Relaxed structures: P31c Si3N4(10-10) on Fd-3m C(110)

2 cells of Si3N4(10-10) on 9 of C(110), with [1-210] along [1-1-4]; the film is strained by −2.5% and −4.9% in the plane and +2.4% along its normal. The learned potential PET-MAD placed the film on the substrate, for up to three pairs of terminations. DFT then relaxed up to 6 Å on each side of the interface, with the rest of the substrate held and the rest of the film rigid, and the same atoms of each slab alone.

The strained slab of P31c Si3N4(10-10) alone (96 N and 72 Si atoms), relaxed in r2SCAN+rVV10:
168
Lattice="2.5165 7.1176 0 -10.0658 3.5588 0 0 0 34.56" pbc="T T F"
N -1.597 2.041 6.877
N -6.63 3.821 6.877
N 0.079 4.365 6.98
N -4.955 6.145 6.98
N 2.158 6.441 7.43
N -2.875 8.221 7.43
Si -1.166 3.504 7.545
Si -6.199 5.283 7.544
Si -0.847 0.897 7.739
Si -5.88 2.677 7.738
Si 0.743 5.44 8.032
Si -4.29 7.22 8.032
Si -1.786 7.466 8.697
Si -6.819 9.245 8.697
N -0.586 6.226 8.934
N -5.619 8.006 8.934
N -1.894 3.813 9.11
N -6.927 5.593 9.11
N -3.201 6.688 9.277
N -8.234 8.467 9.277
N -0.955 1.253 9.4
N -5.987 3.032 9.4
N -3.735 1.645 9.677
N -8.768 3.425 9.677
Si -2.195 2.314 9.932
Si -7.227 4.093 9.932
Si -1.262 5.069 10.162
Si -6.295 6.848 10.162
Si 0.015 0.544 10.588
Si -5.018 2.323 10.588
Si 1.544 4.924 10.93
Si -3.489 6.704 10.93
N -0.017 4.349 11.168
N -5.05 6.128 11.168
N -2.249 5.66 11.481
N -7.282 7.44 11.481
N -1.895 2.52 11.62
N -6.928 4.299 11.62
N 1.74 6.513 11.561
N -3.292 8.293 11.561
N -4.383 3.438 11.704
N -9.415 5.217 11.704
Si -0.33 2.97 12.126
Si -5.363 4.75 12.126
Si -3.136 2.873 12.712
Si -8.168 4.652 12.712
Si -2.159 5.575 13.214
Si 2.121 6.608 13.226
Si -7.192 7.354 13.214
Si -2.912 8.387 13.226
N -3.76 1.52 13.528
N -8.793 3.3 13.528
N -0.174 3.178 13.845
N -2.691 4.069 13.845
N -5.207 4.958 13.845
N -7.724 5.848 13.845
N -3.175 6.801 13.8
N -8.208 8.58 13.8
N -0.659 5.911 13.89
N -5.692 7.69 13.89
N -1.243 0.63 14.16
N -6.276 2.41 14.16
Si 0.358 4.685 14.475
Si -4.675 6.464 14.475
Si -0.395 7.498 14.461
Si -5.428 9.278 14.461
Si -0.594 1.965 14.983
Si -5.627 3.745 14.983
Si -2.784 3.816 15.556
Si -7.817 5.595 15.556
N -1.824 2.514 16.023
N -4.36 3.39 16.047
N -6.857 4.293 16.023
N -9.393 5.169 16.047
N -0.774 7.433 16.143
N -5.807 9.212 16.143
N 0.279 4.813 16.19
N -4.754 6.593 16.19
N -2.443 5.187 16.515
N -7.476 6.966 16.515
Si -0.923 5.868 16.819
Si -5.956 7.648 16.819
Si -2.495 1.427 17.18
Si -7.528 3.206 17.18
Si 1.278 4.098 17.373
Si -3.755 5.877 17.373
Si 0.338 1.418 17.735
Si -4.695 3.198 17.735
N -1.182 0.738 18.039
N -6.215 2.517 18.039
N -3.493 2.144 18.363
N 0.482 2.986 18.409
N -8.526 3.923 18.363
N -4.551 4.765 18.409
N -0.588 6.062 18.507
N -3.086 6.961 18.533
N -5.62 7.842 18.507
N -8.119 8.741 18.533
Si 0.989 6.486 18.999
Si -4.044 8.265 18.999
Si -1.854 6.414 19.572
Si -6.887 8.194 19.572
Si -3.417 2.016 20.08
Si 0.863 3.049 20.092
Si -8.45 3.795 20.08
Si -4.17 4.828 20.092
N -2.502 5.079 20.394
N -7.535 6.859 20.394
N -4.433 3.242 20.666
N -9.466 5.021 20.666
N 1.084 6.737 20.71
N -1.433 7.628 20.711
N -3.949 8.517 20.71
N -6.465 9.407 20.711
N -1.917 2.352 20.756
N -6.95 4.132 20.756
N 0.015 4.189 21.026
N -5.017 5.968 21.026
Si -0.9 1.126 21.34
Si -5.933 2.905 21.34
Si -1.653 3.939 21.327
Si -6.686 5.719 21.327
Si 0.664 5.524 21.849
Si -4.369 7.303 21.849
Si -1.566 7.413 22.428
Si -6.599 9.193 22.428
N -0.586 6.101 22.846
N -5.619 7.88 22.846
N -3.128 6.953 22.931
N -8.161 8.733 22.931
N -2.033 3.846 22.991
N -7.066 5.626 22.991
N -0.98 1.213 23.07
N -6.013 2.992 23.07
N -3.778 1.675 23.378
N -8.81 3.455 23.378
Si -2.22 2.254 23.622
Si -7.253 4.034 23.622
Si -1.226 4.988 23.959
Si -6.259 6.768 23.959
Si 0.012 0.617 24.385
Si -5.021 2.396 24.385
Si 1.597 4.974 24.621
Si -3.436 6.753 24.621
N 0.055 4.302 24.859
N -4.978 6.082 24.859
N -2.187 5.703 25.148
N -7.22 7.482 25.148
N -1.934 2.243 25.273
N -6.967 4.022 25.273
N 1.889 6.479 25.43
N -3.144 8.258 25.43
N -4.343 3.555 25.604
N -9.376 5.335 25.604
Si -0.514 3.012 25.845
Si -5.547 4.791 25.845
Si -3.022 2.773 26.519
Si -8.055 4.552 26.519
Si -2.085 5.345 26.809
Si -7.118 7.125 26.809
Si -2.429 7.954 27.007
Si -7.462 9.734 27.007
N -1.598 3.771 27.124
N -6.631 5.55 27.124
N -3.69 1.692 27.56
N -8.723 3.471 27.56
N -2.847 6.479 27.674
N -7.88 8.258 27.674

The interface (198 C, 18 H, 96 N and 72 Si atoms), relaxed in r2SCAN+rVV10:
384
Lattice="2.5165 7.1176 0 -10.0658 3.5588 0 0 0 50.4" pbc="T T F"
H -2.518 1.197 7.678
H -0.001 1.197 7.678
H -8.808 3.25 7.678
H -6.292 3.25 7.678
H -3.775 3.25 7.678
H -1.259 3.25 7.678
H -7.551 4.755 7.678
H -5.034 4.755 7.678
H -2.518 4.755 7.678
H -0.001 4.755 7.678
H -8.808 6.809 7.678
H -6.292 6.809 7.678
H -3.775 6.809 7.678
H -1.259 6.809 7.678
H 1.257 6.809 7.678
H -7.551 8.314 7.678
H -5.034 8.314 7.678
H -2.518 8.314 7.678
C -5.033 1.797 8.589
C -2.517 1.797 8.589
C 0 1.797 8.589
C -6.291 2.65 8.589
C -3.775 2.65 8.589
C -1.258 2.65 8.589
C -7.55 5.356 8.589
C -5.033 5.356 8.589
C -2.517 5.356 8.589
C 0 5.356 8.589
C -8.808 6.209 8.589
C -6.291 6.209 8.589
C -3.775 6.209 8.589
C -1.258 6.209 8.589
C 1.258 6.209 8.589
C -7.55 8.915 8.589
C -5.033 8.915 8.589
C -6.291 9.768 8.589
C 0 0.886 9.818
C -8.808 3.561 9.817
C -6.292 3.561 9.817
C -3.775 3.561 9.817
C -1.259 3.561 9.817
C 1.258 3.561 9.817
C -7.55 4.444 9.818
C -5.033 4.444 9.818
C -2.517 4.444 9.818
C 0 4.445 9.818
C -6.292 7.12 9.817
C -3.775 7.12 9.817
C -1.259 7.12 9.817
C 1.258 7.12 9.817
C -7.55 8.003 9.818
C -5.033 8.003 9.818
C -2.517 8.003 9.818
C 0 8.003 9.818
C -2.516 1.778 11.074
C 0 1.778 11.074
C -6.292 2.669 11.073
C -3.775 2.669 11.073
C -1.259 2.669 11.073
C -7.549 5.337 11.074
C -5.033 5.337 11.074
C -2.516 5.337 11.074
C 0 5.337 11.074
C -8.808 6.228 11.073
C -6.292 6.228 11.073
C -3.775 6.228 11.073
C -1.259 6.228 11.073
C 1.258 6.228 11.073
C -7.549 8.896 11.074
C -5.033 8.896 11.074
C -2.516 8.896 11.074
C -6.292 9.786 11.073
C -2.516 0.89 12.328
C 0 0.89 12.328
C -8.808 3.559 12.328
C -6.291 3.559 12.328
C -3.775 3.559 12.328
C -1.258 3.559 12.328
C 1.258 3.559 12.328
C -7.549 4.449 12.328
C -5.033 4.449 12.328
C -2.517 4.449 12.328
C 0 4.449 12.328
C -6.291 7.118 12.328
C -3.775 7.118 12.328
C -1.258 7.118 12.328
C 1.258 7.118 12.328
C -7.549 8.007 12.328
C -5.033 8.007 12.328
C -2.517 8.007 12.328
C -5.033 1.779 13.586
C -2.517 1.779 13.586
C 0 1.779 13.586
C -6.291 2.669 13.586
C -3.775 2.669 13.586
C -1.258 2.669 13.586
C -7.549 5.338 13.586
C -5.033 5.338 13.586
C -2.517 5.338 13.586
C 0 5.338 13.586
C -8.808 6.228 13.586
C -6.291 6.228 13.586
C -3.775 6.228 13.586
C -1.258 6.228 13.586
C 1.258 6.228 13.586
C -7.549 8.897 13.586
C -5.033 8.897 13.586
C -6.291 9.787 13.586
C -2.516 0.89 14.844
C 0 0.89 14.844
C -8.808 3.559 14.844
C -6.291 3.559 14.844
C -3.775 3.559 14.844
C -1.258 3.559 14.844
C 1.258 3.559 14.844
C -7.549 4.449 14.844
C -5.033 4.449 14.844
C -2.517 4.449 14.844
C 0 4.449 14.844
C -6.291 7.118 14.844
C -3.775 7.118 14.844
C -1.258 7.118 14.844
C 1.258 7.118 14.844
C -7.549 8.007 14.844
C -5.033 8.007 14.844
C -2.517 8.007 14.844
C -5.033 1.779 16.103
C -2.517 1.779 16.103
C 0 1.779 16.103
C -6.291 2.669 16.103
C -3.775 2.669 16.103
C -1.258 2.669 16.103
C -7.549 5.338 16.103
C -5.033 5.338 16.103
C -2.517 5.338 16.103
C 0 5.338 16.103
C -8.808 6.228 16.103
C -6.291 6.228 16.103
C -3.775 6.228 16.103
C -1.258 6.228 16.103
C 1.258 6.228 16.103
C -7.549 8.897 16.103
C -5.033 8.897 16.103
C -6.291 9.787 16.103
C -2.516 0.89 17.361
C 0 0.89 17.361
C -8.808 3.559 17.361
C -6.291 3.559 17.361
C -3.775 3.559 17.361
C -1.258 3.559 17.361
C 1.258 3.559 17.361
C -7.549 4.449 17.361
C -5.033 4.449 17.361
C -2.517 4.449 17.361
C 0 4.449 17.361
C -6.291 7.118 17.361
C -3.775 7.118 17.361
C -1.258 7.118 17.361
C 1.258 7.118 17.361
C -7.549 8.007 17.361
C -5.033 8.007 17.361
C -2.517 8.007 17.361
C -5.023 1.783 18.61
C -2.511 1.779 18.619
C -0.003 1.785 18.615
C -6.287 2.664 18.645
C -3.77 2.667 18.623
C -1.257 2.67 18.618
C -7.539 5.339 18.624
C -5.043 5.332 18.62
C -2.526 5.338 18.62
C -0.005 5.348 18.596
C -8.801 6.231 18.616
C -6.288 6.233 18.613
C -3.787 6.229 18.624
C -1.264 6.221 18.621
C 1.26 6.22 18.616
C -7.546 8.901 18.608
C -5.03 8.91 18.62
C -6.291 9.789 18.597
C 0.002 0.876 19.842
C -8.812 3.593 19.855
C -3.78 3.588 19.929
C -1.246 3.58 19.927
C 1.268 3.622 19.903
C -7.542 4.401 19.926
C -5.048 4.392 19.928
C -2.52 4.425 19.926
C -0.006 4.462 19.895
C -1.245 7.109 19.866
C 1.269 7.102 19.873
C -6.284 7.191 19.885
C -3.787 7.19 19.919
C 0.022 7.938 19.898
C -7.535 8.034 19.88
C -2.503 7.968 19.893
C -5.052 8.053 19.898
C -6.295 3.532 19.953
C -4.973 1.851 20.95
C -5.062 5.452 20.949
C -6.272 6.149 20.929
C -2.476 1.862 20.983
C -3.753 2.535 20.982
C -1.256 2.546 21.002
C -7.535 5.469 20.971
C -2.571 5.461 20.975
C -0.019 5.463 20.976
C -3.796 6.134 20.967
C -8.743 6.161 20.959
C -6.335 9.777 20.952
C 0.075 1.772 21.15
C -7.51 8.926 21.116
C -6.266 2.577 21.232
C -1.281 6.202 21.184
C 1.241 6.152 21.181
C -5.11 8.931 21.187
N 0.288 0.94 22.274
Si 1.551 7.054 22.836
Si -1.397 6.977 22.945
Si -6.372 8.575 22.88
Si -5.975 2.531 23.172
N -2.795 7.902 23.422
N 0.077 7.475 23.653
N -7.742 9.432 23.702
N -1.9 5.538 23.814
N -6.938 7.137 23.804
N -5.037 9.316 23.817
N -4.935 3.87 23.992
N -4.737 5.49 24.038
N 0.326 3.705 24.363
Si -3.271 6.379 24.395
Si -8.223 8.052 24.54
Si -6.004 6.342 24.941
Si -0.949 4.721 24.974
Si 0.063 7.481 25.424
Si -5.093 9.165 25.518
Si -0.178 2.384 25.551
Si -5.304 3.82 25.671
N -0.84 0.768 25.828
N -1.517 3.39 25.876
N -6.475 5.037 25.893
N -6.011 2.328 26.039
N -0.458 5.968 26.107
N -3.086 6.723 26.107
N -5.564 7.608 26.098
N -3.478 1.48 26.173
N -8.085 8.574 26.213
N -8.504 3.251 26.271
N -3.98 4.116 26.646
N -8.917 5.955 26.592
Si -2.535 8.242 26.732
Si -7.591 10.154 26.707
Si -2.805 2.91 26.824
Si -7.811 4.687 26.836
Si -3.526 5.592 27.322
Si -8.515 7.421 27.371
Si -0.634 5.686 27.831
Si -5.672 7.444 27.843
N -2.199 5.26 28.318
N 0.298 4.364 28.371
N -4.719 6.145 28.37
N -7.223 7.061 28.382
N -2.463 2.622 28.472
N -7.484 4.408 28.487
N -2.422 8.363 28.469
N -7.473 10.22 28.465
N -0.072 6.957 28.825
N -5.104 8.737 28.825
Si -3.342 1.325 29.129
Si -8.375 3.104 29.129
Si -2.395 4 29.49
Si -7.428 5.779 29.49
Si 1.383 6.669 29.683
Si -3.65 8.449 29.683
Si 0.43 3.995 30.045
Si -4.603 5.774 30.045
N -3.849 4.29 30.349
N -8.882 6.069 30.349
N -1.168 3.931 30.674
N 1.303 5.305 30.719
N -6.201 5.71 30.674
N -3.73 7.084 30.719
N -0.973 0.816 30.843
N -3.481 1.687 30.817
N -6.005 2.595 30.843
N -8.514 3.466 30.817
Si -4.441 3.007 31.31
Si -9.473 4.786 31.31
Si -2.275 1.164 31.882
Si -7.308 2.944 31.882
Si -1.307 3.879 32.39
Si 1.046 5.593 32.402
Si -6.34 5.658 32.39
Si -3.987 7.372 32.402
N -0.093 6.836 32.704
N -5.126 8.616 32.704
N -1.84 2.373 33.021
N -4.357 3.262 33.02
N -6.873 4.153 33.021
N 0.254 4.194 32.976
N -9.39 5.042 33.02
N -4.779 5.973 32.976
N -2.262 5.083 33.066
N -7.295 6.863 33.066
N -2.611 7.726 33.336
N -7.644 9.506 33.336
Si -1.47 6.484 33.637
Si -6.503 8.263 33.637
Si -3.824 4.768 33.651
Si -8.857 6.548 33.651
Si -4.793 2.055 34.159
Si -9.826 3.834 34.159
Si -1.926 2.118 34.731
Si -6.959 3.897 34.731
N -0.968 0.796 35.223
N -3.491 1.708 35.199
N -6.001 2.575 35.223
N -8.524 3.488 35.199
N -1.216 6.195 35.319
N -6.249 7.974 35.319
N -3.682 4.819 35.366
N -8.715 6.598 35.366
N -1.33 3.399 35.691
N -6.363 5.178 35.691
Si -2.084 4.884 35.995
Si -7.117 6.663 35.995
Si -1.137 7.559 36.356
Si -6.17 9.338 36.356
Si 0.125 3.11 36.549
Si -4.908 4.89 36.549
Si -0.829 0.436 36.911
Si -5.861 2.215 36.911
N -2.59 7.848 37.215
N -7.623 9.628 37.215
N 0.09 7.489 37.539
N -4.942 9.269 37.539
N 0.044 1.746 37.585
N -4.988 3.525 37.585
N 0.287 4.387 37.657
N -2.222 5.209 37.676
N -4.745 6.167 37.657
N -7.255 6.989 37.676
Si -3.179 6.537 38.136
Si -8.212 8.317 38.136
Si -0.994 4.692 38.731
Si -6.027 6.471 38.731
Si -0.168 2.019 39.301
Si -5.2 3.799 39.301
Si -0.002 7.415 39.261
Si -5.035 9.195 39.261
N -1.276 3.294 39.651
N -6.309 5.073 39.651
N -0.926 0.567 39.761
N -5.958 2.346 39.761
N -0.522 5.897 39.836
N -3.089 6.765 39.819
N -5.555 7.677 39.836
N -8.122 8.544 39.819
N -3.39 1.365 40.232
N -8.423 3.144 40.232
N -3.862 4.073 40.284
N -8.895 5.852 40.284
Si -2.518 8.252 40.397
Si -7.551 10.032 40.397
Si -2.377 3.386 41.022
Si -7.41 5.166 41.022
Si -3.507 5.562 40.982
Si -8.54 7.342 40.982
Si -0.712 5.539 41.523
Si -5.745 7.318 41.523
N -2.191 4.972 41.813
N -7.224 6.751 41.813
Si -3.125 1.254 42.062
Si -8.158 3.033 42.062
N 0.564 4.545 42.159
N -4.469 6.324 42.159
N -2.369 8.286 42.186
N -7.402 10.066 42.186
N -2.112 2.446 42.363
N -7.145 4.225 42.363
N -0.185 6.823 42.595
N -5.218 8.602 42.595
Si 1.236 5.969 42.773
Si -3.797 7.748 42.773

The strained slab of P31c Si3N4(10-10) alone (96 N and 72 Si atoms), relaxed in r2SCAN+rVV10:
168
Lattice="2.5165 7.1176 0 -10.0658 3.5588 0 0 0 33.6" pbc="T T F"
Si -1.659 6.935 7.08
Si -6.692 8.714 7.079
N 1.956 5.995 7.208
N -3.078 7.775 7.208
N 0.028 1.622 7.421
N -5.005 3.403 7.421
N -0.223 7.469 7.6
N -5.256 9.248 7.599
Si -0.986 0.429 7.736
Si -6.019 2.209 7.737
N -2.318 5.503 7.665
N -7.351 7.283 7.664
N -0.055 4.129 7.983
N -5.087 5.91 7.983
Si 1.419 4.705 8.283
Si -3.614 6.485 8.282
Si -0.238 2.54 8.784
Si -5.272 4.32 8.784
Si -1.363 4.722 8.832
Si -6.396 6.501 8.832
Si -0.371 7.414 9.408
Si -5.401 9.193 9.408
N -1.71 3.23 9.529
N -6.745 5.01 9.529
N -1.234 0.528 9.555
N -6.265 2.308 9.556
N -3.805 1.507 10.046
N -8.837 3.285 10.046
N 1.625 5.062 9.97
N -0.938 5.927 9.995
N -3.407 6.84 9.97
N -5.97 7.706 9.994
N -4.15 4.238 10.137
N -9.182 6.018 10.137
Si -3.053 2.962 10.509
Si -8.087 4.74 10.509
Si 2.151 6.581 10.546
Si -2.882 8.359 10.546
Si 1.157 3.85 11.08
Si -3.877 5.629 11.079
Si -1.028 5.69 11.683
Si -6.061 7.47 11.683
N -0.071 4.363 12.141
N -5.103 6.142 12.141
N -2.856 2.693 12.219
N -7.889 4.473 12.219
N -2.596 5.321 12.153
N -7.628 7.1 12.153
N 2.232 6.685 12.265
N -2.8 8.465 12.265
N -0.437 7 12.607
N -5.47 8.78 12.607
Si -3.708 1.368 12.911
Si -8.741 3.148 12.911
Si -2.76 4.043 13.272
Si -7.793 5.823 13.272
Si 1.017 6.713 13.465
Si -4.016 8.492 13.465
Si 0.064 4.038 13.827
Si -4.969 5.817 13.827
N 0.819 2.553 14.131
N -4.214 4.333 14.131
N -1.533 3.974 14.455
N 0.937 5.348 14.501
N -6.566 5.753 14.455
N -4.096 7.127 14.501
N -1.338 0.859 14.624
N -3.846 1.73 14.599
N -6.371 2.638 14.624
N -8.879 3.509 14.599
Si 0.227 1.271 15.091
Si -4.806 3.05 15.091
Si -2.64 1.208 15.664
Si -7.673 2.987 15.664
Si -1.673 3.922 16.172
Si 0.681 5.636 16.183
Si -6.705 5.701 16.172
Si -4.352 7.415 16.183
N -0.459 6.88 16.486
N -5.492 8.659 16.486
N 0.311 1.526 16.802
N -2.205 2.416 16.802
N -4.722 3.306 16.802
N -7.238 4.196 16.802
N -0.112 4.237 16.757
N -2.628 5.126 16.848
N -5.145 6.016 16.757
N -7.661 6.906 16.848
N 2.056 5.99 17.117
N -2.976 7.77 17.117
Si 0.843 3.032 17.432
Si -4.19 4.811 17.432
Si -1.835 6.527 17.419
Si -6.868 8.306 17.419
Si -0.126 0.319 17.94
Si -5.158 2.098 17.94
Si -2.292 2.161 18.513
Si -7.325 3.94 18.513
N -1.334 0.839 19.005
N -3.857 1.751 18.981
N -6.367 2.619 19.005
N -8.89 3.531 18.981
N 0.986 3.083 19.147
N -4.047 4.862 19.147
N -1.582 6.238 19.101
N -6.615 8.017 19.101
N -1.695 3.442 19.473
N -6.728 5.221 19.473
Si -2.449 4.927 19.776
Si -7.482 6.706 19.776
Si -1.502 7.602 20.138
Si -6.535 9.381 20.138
Si -0.241 3.154 20.331
Si -5.274 4.933 20.331
Si -1.194 0.479 20.693
Si -6.227 2.258 20.693
N 2.077 6.112 20.997
N -2.956 7.892 20.997
N -0.275 7.533 21.321
N -5.308 9.312 21.321
N -0.321 1.789 21.366
N -5.354 3.568 21.366
N -0.078 4.43 21.439
N -5.111 6.21 21.439
N -2.587 5.252 21.457
N -7.62 7.032 21.457
Si 1.489 4.801 21.917
Si -3.544 6.58 21.917
Si -1.359 4.735 22.512
Si -6.392 6.515 22.512
Si -0.368 7.458 23.043
Si -5.401 9.238 23.043
Si -0.533 2.062 23.082
Si -5.566 3.842 23.082
N -1.641 3.337 23.432
N -6.674 5.117 23.432
N -1.291 0.61 23.542
N -6.324 2.389 23.542
N 1.578 5.028 23.6
N -0.888 5.94 23.618
N -3.454 6.808 23.6
N -5.921 7.72 23.618
N -3.756 1.408 24.014
N -8.789 3.187 24.014
N 0.805 2.336 24.065
N -4.227 4.116 24.065
Si 2.149 6.516 24.178
Si -2.884 8.295 24.178
Si -2.743 3.43 24.804
Si 1.16 3.826 24.764
Si -7.776 5.209 24.804
Si -3.873 5.606 24.764
Si -1.077 5.582 25.305
Si -6.11 7.361 25.305
N -2.556 5.015 25.595
N -7.589 6.795 25.595
Si -3.491 1.297 25.843
Si -8.524 3.076 25.843
N 0.199 4.588 25.94
N -4.834 6.367 25.94
N 2.298 6.55 25.967
N -2.735 8.329 25.967
N -2.478 2.489 26.145
N -7.511 4.269 26.145
N -0.551 6.866 26.376
N -5.584 8.646 26.376
Si 0.87 6.012 26.554
Si -4.163 7.792 26.554
